Relaxed structures from a DFT study of these cases:
- an O vacancy with added N near the interface of amorphous Al2O3 on amorphous InGaZnO4
- an O vacancy near the interface of amorphous Al2O3 on amorphous InGaZnO4

They can include metastable forms and reference structures, such as a clean host or a free molecule. Learned potentials proposed many of the starting structures, and made any amorphous part.

A periodic cell (Al52Ga20In20NO157Zn20, charge +2, net moment 1 μB), relaxed in r2SCAN:
270
Lattice="11 0 0 0 11 0 0 0 25.6374" pbc="T T T"
O 7.622 9.504 0.269
O 0.317 9.942 0.261
Ga 8.315 3.751 0.367
In 2.61 3.978 0.543
O 5.727 7.192 0.646
Zn 3.607 0.568 0.738
Zn 6.991 0.267 0.762
Ga 5.733 5.32 1.107
O 9.005 5.336 1.097
In 3.619 7.542 1.112
In 9.457 9.126 1.112
O 5.938 3.26 1.215
In 10.987 6.169 1.205
O 1.44 7.745 1.159
O 3.88 5.408 1.369
O 3.384 9.841 1.641
O 3.148 2.237 1.68
O 9.111 2.67 1.66
Zn 0.014 2.915 1.692
O 0.437 0.99 1.791
Zn 1.507 9.677 1.858
O 0.962 4.496 2.208
O 5.846 0.33 2.398
O 8.813 10.624 2.536
Ga 5.828 2.157 2.619
O 9.684 7.554 2.56
O 6.438 5.6 2.888
Zn 8.48 5.827 2.951
Ga 10.388 0.345 3.148
O 4.365 7.737 3.116
Ga 2.895 2.072 3.474
O 0.422 9.754 3.497
In 4.328 9.928 3.524
Zn 8.888 2.892 3.564
O 1.098 6.739 3.729
O 7.177 2.133 3.886
O 4.636 2.751 3.928
Zn 5.009 4.764 3.99
Ga 1.362 4.897 4.001
Ga 10.783 8.002 3.986
O 2.987 0.43 4.244
In 7.436 10.988 4.239
O 9.377 4.59 4.267
Zn 2.918 7.16 4.281
In 6.099 7.386 4.311
O 1.657 3.034 4.37
O 6.074 9.456 4.526
O 10.106 1.488 4.559
O 3.227 5.229 4.614
O 7.984 6.969 5.027
Zn 1.625 10.242 4.996
O 2.991 8.89 5.115
Ga 5.772 2.497 5.532
Zn 0.14 2.916 5.646
O 6.197 4.312 5.558
O 8.796 10.153 5.62
O 10.722 8.181 5.783
O 0.85 4.906 5.918
In 8.3 5.049 5.96
O 6.695 1.022 6.063
O 5.097 6.86 6.127
In 2.804 4.109 6.418
O 4.175 2.421 6.61
In 8.715 8.296 6.63
In 9.79 0.556 6.723
Zn 0.313 6.549 6.716
O 0.884 10.813 6.7
In 3.938 8.35 6.905
Zn 2.785 0.954 6.985
O 9.729 2.658 7.086
O 1.527 2.552 7.16
O 4.225 10.444 7.299
Zn 5.673 5.42 7.354
O 9.434 6.33 7.368
O 1.821 7.67 7.531
Ga 0.827 9.253 7.717
In 6.4 10.902 7.747
O 7.444 4.485 7.809
O 7.005 8.879 7.765
O 4.014 4.564 8.137
O 8.418 0.485 8.416
O 10.107 9.053 8.374
In 8.055 2.632 8.558
Ga 4.349 2.719 8.576
O 6.033 1.952 8.715
In 0.234 3.102 8.719
Zn 8.553 5.601 8.989
O 4.177 8.361 9.045
O 3.281 1.182 9.053
O 1.929 9.773 9.231
Ga 3.851 10.269 9.176
O 5.901 6.142 9.273
O 10.869 1.189 9.479
Zn 2.238 7.708 9.518
O 9.495 3.95 9.638
In 6.269 8.192 9.573
Zn 1.572 0.535 9.921
O 1.707 3.958 9.925
Ga 9.915 8.069 9.929
O 5.624 10.44 9.927
Ga 4.549 5.27 10.148
O 8.273 7.196 10.11
O 0.397 7.052 10.17
In 9.303 0.264 10.429
O 4.405 3.408 10.464
Zn 5.992 1.449 10.613
O 7.933 1.847 10.734
O 3.066 6.379 10.707
Ga 2.727 3.004 11.207
O 9.728 9.406 11.233
In 1.067 5.46 11.299
O 2.11 1.329 11.578
In 9.258 3.164 11.665
Zn 7.37 6.49 11.767
O 3.334 9.269 11.768
O 5.289 5.87 11.931
Ga 4.167 7.473 11.89
O 5.898 8.382 11.927
O 0.152 3.574 12.092
Zn 5.025 10.24 12.135
O 4.968 1.148 12.193
O 8.022 4.741 12.234
O 10.04 0.977 12.532
O 2.592 4.099 12.736
Ga 0.876 1.082 12.883
Ga 9.796 8.843 12.998
O 8.262 7.746 13.171
Zn 4.173 5.008 13.348
O 0.517 5.663 13.32
Ga 2.283 9.071 13.3
O 0.539 8.239 13.376
O 3.294 7.314 13.487
O 7.46 1.656 13.688
Ga 5.547 1.94 13.674
Al 0.952 3.971 13.676
Al 7.285 4.323 13.731
O 5.638 3.746 13.774
Ga 6.653 8.431 13.758
O 1.468 10.67 13.893
O 6.19 10.168 14.016
N 8.237 2.716 14.12
O 0.972 2.287 14.216
Al 0.644 6.861 14.537
O 9.517 9.866 14.503
In 9.429 0.935 14.712
O 7.346 5.612 14.905
O 3.098 9.234 15.09
O 4.123 5.684 15.303
Al 3.628 7.523 15.306
O 5.729 7.611 15.254
O 5.257 1.405 15.429
O 0.904 4.327 15.544
O 10.189 7.128 15.495
Al 6.203 10.895 15.622
O 1.974 6.766 15.659
Al 1.899 10.408 15.656
O 3.093 3.331 15.855
Al 5.781 5.752 15.866
Al 8.613 6.42 15.945
Al 9.859 8.876 15.94
Al 1.345 2.533 15.977
Al 2.517 5.04 16.026
O 7.854 0.243 16.197
O 10.441 2.028 16.268
O 8.224 8.186 16.319
O 2.089 0.979 16.37
O 0.416 9.629 16.413
Al 4.579 2.713 16.492
O 5.701 4.108 16.726
O 5.56 9.736 16.79
O 8.836 4.915 16.882
Al 6.565 8.227 16.943
Al 9.489 3.28 16.983
O 7.843 2.663 17.344
O 6.718 6.343 17.349
O 3.99 7.648 17.284
Al 7.195 4.293 17.634
O 2.715 10.126 17.707
Al 7.847 0.976 17.814
O 2.581 5.207 17.813
Al 4.21 9.31 17.846
O 4.232 1.912 18.007
O 1.392 2.644 18.072
Al 0.971 9.534 18.14
Al 2.565 1.012 18.183
Al 2.808 6.862 18.357
O 1.386 7.85 18.522
O 6.427 0.433 18.677
O 9.346 0.722 18.732
O 10.019 3.343 18.657
O 6.821 8.463 18.716
O 10.259 9.024 18.713
Al 1.37 4.314 18.752
O 0.886 0.217 18.88
Al 10.87 1.783 18.887
O 0.131 5.56 18.891
Al 7.258 6.747 19.149
O 7.506 4.703 19.327
O 9.008 6.707 19.258
Al 10.754 7.324 19.28
Al 9.471 4.927 19.393
Al 5.083 1.45 19.543
O 4.583 9.292 19.631
Al 9.513 10.247 19.728
Al 6.396 9.914 19.84
O 3.297 0.815 19.954
O 3.497 6.705 19.981
O 5.987 6.346 20.33
O 2.01 4.218 20.421
O 5.999 2.761 20.476
O 8.009 10.176 20.55
O 0.509 1.925 20.566
Al 1.046 0.176 20.789
Al 6.17 4.588 20.834
Al 4.899 7.729 20.768
O 2.053 9.682 20.838
O 5.564 0.305 20.927
O 0.156 7.37 21.009
Al 3.767 10.366 21.021
O 9.82 4.668 21.083
O 10.469 10.424 21.149
Al 3.029 5.488 21.163
O 6.263 8.734 21.454
Al 1.392 3 21.583
O 4.441 4.554 21.693
Al 1.673 8.149 21.811
Al 6.621 1.624 21.859
Al 0.118 5.76 21.95
O 3.676 8.311 22.005
O 1.905 6.304 22.238
Al 7.62 9.602 22.183
O 8.279 2.333 22.29
O 7.21 4.864 22.328
Al 8.859 4.167 22.487
O 1.087 0.427 22.588
O 2.768 2.433 22.566
O 0.576 4.025 22.718
O 3.903 10.9 22.821
Al 10.642 10.249 22.933
O 7.019 0.094 23.036
Al 4.202 3.362 22.987
O 9.096 9.077 23.027
O 5.652 2.376 23.172
O 9.839 5.944 23.192
O 0.78 8.831 23.298
Al 2.534 0.84 23.383
O 5.049 6.47 23.54
Al 6.595 5.786 23.735
Al 4.19 7.952 23.653
Al 9.315 7.475 23.834
Al 5.392 10.85 23.803
Al 8.742 1.718 23.912
O 10.048 0.546 24.215
O 9.359 3.536 24.224
O 7.607 7.183 24.221
O 5.423 9.137 24.273
Al 0.135 3.969 24.396
O 4.117 3.499 24.742
O 2.876 8.088 24.786
O 2.194 0.565 25.04
Al 5.768 2.662 25.071
O 6.722 4.618 25.103
Al 1.086 8.409 25.05
O 7.551 1.963 25.222
Al 6.612 8.249 25.244
O 5.246 0.83 25.285
O 1.042 5.187 25.258
O 10.3 7.696 25.291
O 0.616 2.605 25.395
Al 0.485 0.775 25.559

A periodic cell (Al52Ga20In20NO157Zn20, charge +2, net moment 1 μB), relaxed in r2SCAN:
270
Lattice="11 0 0 0 11 0 0 0 25.6374" pbc="T T T"
O 7.61 9.494 0.232
O 0.314 9.922 0.24
Ga 8.325 3.752 0.342
In 2.606 3.959 0.523
Zn 3.62 0.544 0.733
O 5.723 7.183 0.656
Zn 7.031 0.272 0.751
Ga 5.723 5.303 1.092
O 8.995 5.331 1.108
In 3.605 7.518 1.107
In 9.442 9.101 1.069
O 5.901 3.246 1.19
In 10.973 6.156 1.218
O 1.421 7.729 1.164
O 3.871 5.386 1.361
O 9.122 2.66 1.626
O 3.362 9.819 1.632
O 3.132 2.216 1.668
Zn 0.022 2.899 1.668
O 0.444 0.972 1.761
Zn 1.482 9.661 1.857
O 0.954 4.481 2.202
O 5.825 0.306 2.373
O 8.771 10.648 2.431
Ga 5.782 2.14 2.587
O 9.634 7.562 2.558
O 6.409 5.578 2.88
Zn 8.45 5.832 2.954
Ga 10.349 0.33 3.075
O 4.304 7.705 3.115
Ga 2.842 2.045 3.456
Zn 8.846 2.905 3.513
O 0.369 9.745 3.488
In 4.27 9.893 3.527
O 1.016 6.726 3.727
O 7.152 2.128 3.831
O 4.587 2.723 3.902
Zn 4.954 4.737 3.952
Ga 1.322 4.884 3.995
Ga 10.713 8.006 4.001
In 7.36 10.951 4.129
O 2.923 0.395 4.21
O 9.357 4.576 4.265
Zn 2.846 7.137 4.256
In 6.041 7.344 4.303
O 1.62 3.018 4.368
O 10.087 1.482 4.481
O 6.02 9.411 4.501
O 3.182 5.213 4.596
O 7.932 6.928 5.018
Zn 1.576 10.223 5.001
O 2.918 8.852 5.118
Ga 5.708 2.468 5.494
O 6.142 4.282 5.526
O 8.752 10.07 5.455
Zn 0.101 2.955 5.639
O 10.655 8.162 5.81
O 6.582 0.942 5.94
O 0.822 4.908 5.918
In 8.259 5.013 5.953
O 5.046 6.846 6.124
In 2.767 4.081 6.408
In 9.745 0.552 6.467
O 4.126 2.375 6.591
In 8.643 8.269 6.601
Zn 0.246 6.526 6.738
O 0.801 10.773 6.697
In 3.832 8.287 6.913
Zn 2.709 0.944 7.023
O 9.704 2.628 7.014
O 1.48 2.527 7.149
Zn 5.623 5.379 7.318
O 4.126 10.41 7.273
O 9.365 6.321 7.398
O 1.72 7.661 7.589
In 6.301 10.848 7.637
O 7.395 4.415 7.771
O 6.99 8.859 7.786
Ga 0.754 9.264 7.786
O 8.388 0.408 8.119
O 3.976 4.529 8.099
In 8.042 2.539 8.455
Ga 4.349 2.69 8.542
O 10.059 9.046 8.547
O 6.019 1.861 8.625
In 0.214 3.035 8.747
Zn 8.475 5.508 9.002
O 4.141 8.334 9.028
O 3.249 1.163 9.097
Ga 3.79 10.236 9.149
O 5.888 6.106 9.216
O 1.881 9.758 9.268
O 10.861 1.131 9.527
O 9.409 3.815 9.59
Zn 2.187 7.656 9.571
In 6.242 8.131 9.581
O 5.569 10.398 9.893
O 1.699 3.843 9.952
Ga 9.929 7.884 10.027
In 9.29 10.92 9.971
Zn 1.551 0.491 10.068
Ga 4.582 5.248 10.175
O 8.245 7.087 10.166
O 0.422 6.907 10.327
O 4.503 3.367 10.388
O 7.987 1.512 10.544
Zn 6.034 1.385 10.553
O 3.12 6.375 10.711
Ga 2.83 2.917 11.177
O 9.732 9.327 11.24
In 1.222 5.31 11.478
In 9.163 2.889 11.579
O 2.063 1.331 11.692
O 3.264 9.253 11.734
O 5.368 5.925 11.906
Zn 7.426 6.292 11.863
Ga 4.174 7.471 11.922
Zn 4.924 10.289 11.95
O 5.827 8.514 12.006
O 10.98 3.618 12.12
O 5.005 1.168 12.174
O 8.002 4.522 12.233
O 2.773 4.162 12.518
O 10.01 1.053 12.643
Ga 0.824 1.171 13.039
Ga 9.805 8.752 12.989
O 8.255 7.678 13.156
Zn 4.273 4.962 13.324
O 0.569 8.182 13.345
Ga 2.272 9.093 13.291
O 7.503 2.157 13.502
O 3.287 7.314 13.508
Ga 5.658 2.005 13.621
O 0.659 5.529 13.602
Ga 6.692 8.498 13.73
Al 7.534 4.018 13.842
Al 0.171 3.903 13.853
O 1.46 10.689 13.917
O 5.7 3.821 13.973
O 6.598 10.3 14.105
In 8.699 0.675 14.283
O 1.032 2.455 14.338
N 9.389 3.632 14.49
O 9.544 9.803 14.468
Al 0.692 6.909 14.586
O 7.457 5.521 14.926
O 3.102 9.233 15.08
O 5.774 7.646 15.199
Al 3.689 7.536 15.31
O 5.262 1.42 15.375
O 9.496 2.551 15.364
O 4.184 5.726 15.358
O 10.22 7.173 15.505
O 1.992 6.739 15.721
Al 1.906 10.405 15.654
Al 6.183 10.933 15.712
Al 5.878 5.683 15.799
O 3.139 3.442 15.856
Al 8.635 6.466 15.935
Al 1.591 2.592 16.028
Al 9.867 8.912 15.962
Al 2.632 5.124 16.118
O 7.834 0.315 16.246
O 0.545 4.073 16.247
O 2.109 0.981 16.349
O 8.235 8.218 16.324
Al 4.659 2.745 16.45
O 0.434 9.649 16.416
O 5.8 4.079 16.757
O 5.527 9.732 16.787
Al 9.834 3.616 16.86
Al 6.559 8.222 16.917
O 8.915 5.116 17.072
O 6.694 6.377 17.329
O 3.968 7.659 17.29
O 8.113 2.794 17.436
Al 7.302 4.319 17.654
O 2.729 10.151 17.691
Al 7.935 1.117 17.822
O 4.283 1.91 17.94
O 2.564 5.209 17.873
Al 4.202 9.302 17.869
O 1.501 2.534 18.118
Al 0.983 9.562 18.14
Al 2.619 1.008 18.203
Al 2.783 6.878 18.38
O 6.502 0.507 18.647
O 10.303 3.428 18.597
Al 1.195 4.302 18.647
O 1.398 7.908 18.559
O 9.439 0.785 18.718
O 6.804 8.498 18.691
O 10.248 9.068 18.674
O 0.92 0.195 18.94
O 0.097 5.689 18.864
Al 10.958 1.789 18.975
Al 7.244 6.792 19.152
O 7.533 4.755 19.349
Al 10.736 7.399 19.31
Al 9.463 5.033 19.362
O 8.978 6.811 19.375
Al 5.137 1.49 19.5
O 4.591 9.322 19.637
Al 9.538 10.287 19.715
Al 6.421 9.947 19.81
O 3.368 0.852 19.92
O 3.495 6.737 19.98
O 5.976 6.371 20.329
O 1.913 4.248 20.36
O 6.027 2.792 20.454
O 8.03 10.213 20.526
O 0.516 1.895 20.642
Al 1.05 0.146 20.842
Al 6.176 4.614 20.819
Al 4.896 7.749 20.774
O 5.602 0.334 20.892
O 2.113 9.708 20.875
O 9.843 4.661 21.033
O 0.178 7.411 21.025
Al 3.812 10.43 21.002
Al 2.999 5.474 21.097
O 10.476 10.395 21.159
O 6.275 8.761 21.433
Al 1.398 3.04 21.568
O 4.417 4.552 21.645
Al 6.632 1.646 21.846
Al 1.713 8.147 21.823
Al 0.129 5.768 21.917
O 3.685 8.272 22.03
O 1.911 6.284 22.218
Al 7.636 9.62 22.159
O 8.296 2.34 22.274
O 7.219 4.866 22.314
O 2.763 2.436 22.544
Al 8.883 4.188 22.457
O 1.09 0.385 22.632
O 0.564 4.033 22.713
O 3.932 10.926 22.799
O 7.022 0.099 23.023
Al 4.198 3.377 22.961
O 9.093 9.071 23.022
Al 10.642 10.221 22.95
O 5.66 2.406 23.149
O 9.821 5.937 23.143
O 0.785 8.805 23.303
Al 2.548 0.843 23.38
O 5.052 6.425 23.575
Al 6.609 5.765 23.732
Al 4.189 7.903 23.666
Al 9.31 7.461 23.81
Al 5.405 10.825 23.798
Al 8.747 1.722 23.898
O 10.04 0.537 24.214
O 9.362 3.54 24.216
O 7.608 7.167 24.217
O 5.41 9.113 24.264
Al 0.138 3.963 24.388
O 4.107 3.49 24.719
O 2.868 8.048 24.791
O 2.212 0.554 25.036
Al 5.762 2.651 25.048
Al 1.081 8.38 25.048
O 6.733 4.607 25.103
O 7.55 1.961 25.205
Al 6.601 8.229 25.233
O 5.251 0.821 25.266
O 1.029 5.182 25.262
O 10.293 7.668 25.273
O 0.631 2.592 25.372
Al 0.495 0.758 25.533

A periodic cell (Al52Ga20In20NO157Zn20, charge +1, net moment 2 μB), relaxed in r2SCAN:
270
Lattice="11 0 0 0 11 0 0 0 25.6374" pbc="T T T"
O 7.584 9.485 0.23
O 0.29 9.919 0.241
Ga 8.305 3.753 0.326
In 2.582 3.957 0.506
Zn 6.974 0.26 0.707
Zn 3.574 0.547 0.709
O 5.709 7.185 0.66
Ga 5.702 5.302 1.083
O 8.975 5.333 1.099
In 3.586 7.516 1.094
In 9.421 9.095 1.06
O 5.868 3.237 1.181
In 10.955 6.149 1.192
O 1.4 7.724 1.15
O 3.849 5.387 1.336
O 9.099 2.666 1.615
O 3.35 9.818 1.612
O 0.421 0.974 1.749
O 3.102 2.215 1.656
Zn 0.003 2.899 1.654
Zn 1.472 9.653 1.848
O 0.938 4.481 2.194
O 5.825 0.297 2.363
O 9.643 7.553 2.546
O 8.786 10.621 2.451
Ga 5.794 2.13 2.58
O 6.401 5.567 2.869
Zn 8.448 5.824 2.952
Ga 10.36 0.316 3.083
O 4.302 7.704 3.1
Ga 2.846 2.042 3.449
Zn 8.855 2.896 3.511
O 0.391 9.741 3.495
In 4.272 9.89 3.505
O 1.043 6.726 3.725
O 7.161 2.111 3.825
O 4.597 2.706 3.897
Zn 4.976 4.718 3.967
Ga 1.336 4.883 3.987
Ga 10.73 7.996 3.984
In 7.37 10.937 4.126
O 2.919 0.384 4.184
O 9.364 4.569 4.258
Zn 2.868 7.132 4.274
In 6.041 7.336 4.288
O 1.627 3.019 4.364
O 10.101 1.481 4.482
O 6.024 9.402 4.482
O 3.201 5.204 4.586
O 7.936 6.917 5
Zn 1.593 10.214 5.024
O 2.946 8.854 5.12
Ga 5.727 2.453 5.497
O 6.173 4.264 5.522
O 8.761 10.072 5.465
Zn 0.128 2.958 5.657
O 10.657 8.151 5.788
O 6.6 0.924 5.943
O 0.847 4.916 5.918
In 8.278 5.01 5.953
O 5.063 6.848 6.122
In 2.792 4.079 6.41
In 9.76 0.559 6.466
O 4.154 2.368 6.593
In 8.658 8.257 6.586
Zn 0.28 6.546 6.737
O 0.813 10.773 6.715
In 3.876 8.314 6.917
O 9.73 2.639 7.027
Zn 2.751 0.954 7.061
O 1.501 2.528 7.163
Zn 5.653 5.408 7.346
O 4.146 10.423 7.287
O 9.393 6.323 7.39
O 1.747 7.696 7.589
In 6.346 10.839 7.654
O 7.42 4.438 7.778
O 7.037 8.837 7.799
Ga 0.8 9.298 7.849
O 8.427 0.43 8.129
O 4.015 4.54 8.06
In 8.076 2.563 8.486
Ga 4.41 2.724 8.548
O 6.072 1.882 8.641
O 10.104 9.073 8.598
In 0.24 3.057 8.776
Zn 8.507 5.532 9.007
O 4.187 8.351 9.031
O 3.319 1.185 9.108
Ga 3.864 10.252 9.188
O 5.943 6.128 9.252
O 1.942 9.784 9.308
O 10.916 1.158 9.588
O 9.419 3.825 9.62
Zn 2.266 7.661 9.554
In 6.29 8.165 9.639
O 5.676 10.402 9.82
O 1.753 3.895 9.917
In 9.339 10.922 9.961
Zn 1.624 0.528 10.082
Ga 9.979 7.91 10.087
O 8.317 7.074 10.219
Ga 4.684 5.277 10.275
O 0.497 6.958 10.318
O 4.555 3.407 10.382
Zn 6.101 1.287 10.545
O 8.055 1.507 10.591
O 3.205 6.422 10.722
Ga 2.877 2.982 11.155
O 9.75 9.365 11.277
In 1.277 5.369 11.465
In 9.222 2.864 11.648
O 2.193 1.369 11.685
O 3.368 9.336 11.824
Zn 7.502 6.287 11.926
O 0.038 3.668 12.045
O 5.437 5.918 11.977
Ga 4.227 7.504 11.952
O 5.893 8.484 11.954
O 5.224 1.198 12.234
Zn 5.005 10.309 12.331
O 8.148 4.54 12.4
O 2.823 4.236 12.479
O 10.128 1.139 12.776
Ga 0.967 1.225 13.038
Ga 9.786 8.871 13.053
O 8.279 7.713 13.198
Ga 2.283 9.098 13.319
Zn 4.296 4.943 13.403
O 0.544 8.247 13.392
O 0.648 5.595 13.55
O 3.287 7.322 13.501
Ga 5.875 2.009 13.699
O 7.752 2.227 13.833
Al 0.21 3.943 13.776
Ga 6.68 8.434 13.763
O 1.498 10.718 13.929
O 5.788 3.825 13.95
Al 7.596 4.072 13.999
O 6.249 10.19 14.068
O 1.152 2.562 14.254
O 9.47 9.882 14.536
Al 0.645 6.934 14.602
In 9.238 0.978 14.721
N 9.56 3.837 14.713
O 7.444 5.548 15.027
O 3.09 9.21 15.104
O 5.745 7.599 15.23
Al 3.636 7.495 15.325
O 5.294 1.441 15.394
O 4.123 5.685 15.358
O 10.188 7.189 15.546
O 1.958 6.748 15.718
Al 1.923 10.41 15.678
Al 6.163 10.914 15.679
O 3.05 3.398 15.878
Al 5.814 5.699 15.856
Al 1.38 2.518 16.044
Al 8.628 6.468 16.045
Al 9.83 8.934 15.996
Al 2.46 5.053 16.111
O 7.816 0.271 16.221
O 10.469 1.917 16.223
O 0.635 4.246 16.21
O 2.182 0.987 16.326
Al 4.577 2.749 16.443
O 8.201 8.226 16.36
O 0.425 9.651 16.398
Al 9.818 3.543 16.744
O 5.746 4.084 16.772
O 5.514 9.736 16.802
Al 6.525 8.223 16.94
O 8.078 2.774 17.238
O 8.919 5.11 17.168
O 3.947 7.651 17.293
O 6.663 6.385 17.366
Al 7.281 4.285 17.631
O 2.7 10.145 17.691
Al 7.907 1.118 17.778
O 4.266 1.913 17.948
O 2.533 5.209 17.877
Al 4.172 9.299 17.858
O 1.477 2.548 18.095
Al 0.953 9.566 18.121
Al 2.6 1.033 18.169
Al 2.741 6.872 18.364
O 10.27 3.458 18.549
O 6.485 0.523 18.647
Al 1.155 4.302 18.633
O 1.366 7.921 18.565
O 10.199 9.075 18.64
O 6.765 8.497 18.715
O 9.352 0.8 18.752
Al 10.898 1.793 18.846
O 0.87 0.197 18.891
O 0.094 5.713 18.887
Al 7.207 6.782 19.154
O 7.479 4.711 19.335
Al 9.443 5.021 19.27
Al 10.695 7.41 19.302
O 8.94 6.805 19.35
Al 5.107 1.492 19.489
O 4.554 9.326 19.634
Al 9.488 10.294 19.698
Al 6.385 9.956 19.803
O 3.322 0.859 19.911
O 3.465 6.736 19.968
O 1.881 4.237 20.348
O 5.951 6.369 20.341
O 5.988 2.784 20.461
O 7.991 10.193 20.53
O 0.458 1.901 20.559
Al 1 0.167 20.785
Al 6.152 4.606 20.799
Al 4.857 7.748 20.76
O 5.563 0.332 20.884
O 2.069 9.721 20.864
O 9.786 4.682 20.984
O 0.119 7.441 21.024
Al 3.764 10.44 20.977
Al 2.959 5.465 21.074
O 10.443 10.385 21.132
Al 1.337 3.018 21.524
O 6.222 8.759 21.452
O 4.384 4.558 21.639
Al 6.601 1.641 21.834
Al 1.671 8.151 21.8
Al 0.075 5.766 21.86
O 3.636 8.255 22.022
O 1.853 6.276 22.182
Al 7.596 9.609 22.155
O 8.266 2.333 22.264
O 7.188 4.853 22.306
Al 8.862 4.184 22.419
O 2.716 2.444 22.525
O 1.036 0.421 22.589
O 0.489 4.004 22.674
O 3.885 10.923 22.783
Al 4.16 3.371 22.939
Al 10.613 10.229 22.917
O 6.985 0.094 23.018
O 9.063 9.072 23.014
O 5.623 2.396 23.141
O 9.792 5.931 23.122
Al 2.499 0.848 23.347
O 0.763 8.827 23.294
O 5.027 6.427 23.595
Al 6.585 5.759 23.718
Al 4.157 7.903 23.651
Al 9.287 7.457 23.789
Al 5.361 10.823 23.774
Al 8.718 1.723 23.887
O 10.009 0.534 24.207
O 9.326 3.538 24.21
O 7.584 7.162 24.205
O 5.375 9.114 24.262
Al 0.107 3.954 24.358
O 4.075 3.484 24.702
O 2.841 8.047 24.781
O 2.171 0.548 25.006
Al 5.729 2.647 25.034
Al 1.056 8.387 25.033
O 6.707 4.605 25.099
O 7.517 1.954 25.195
O 1.004 5.169 25.237
Al 6.573 8.223 25.218
O 5.213 0.814 25.251
O 10.272 7.665 25.254
O 0.599 2.59 25.357
Al 0.46 0.755 25.519
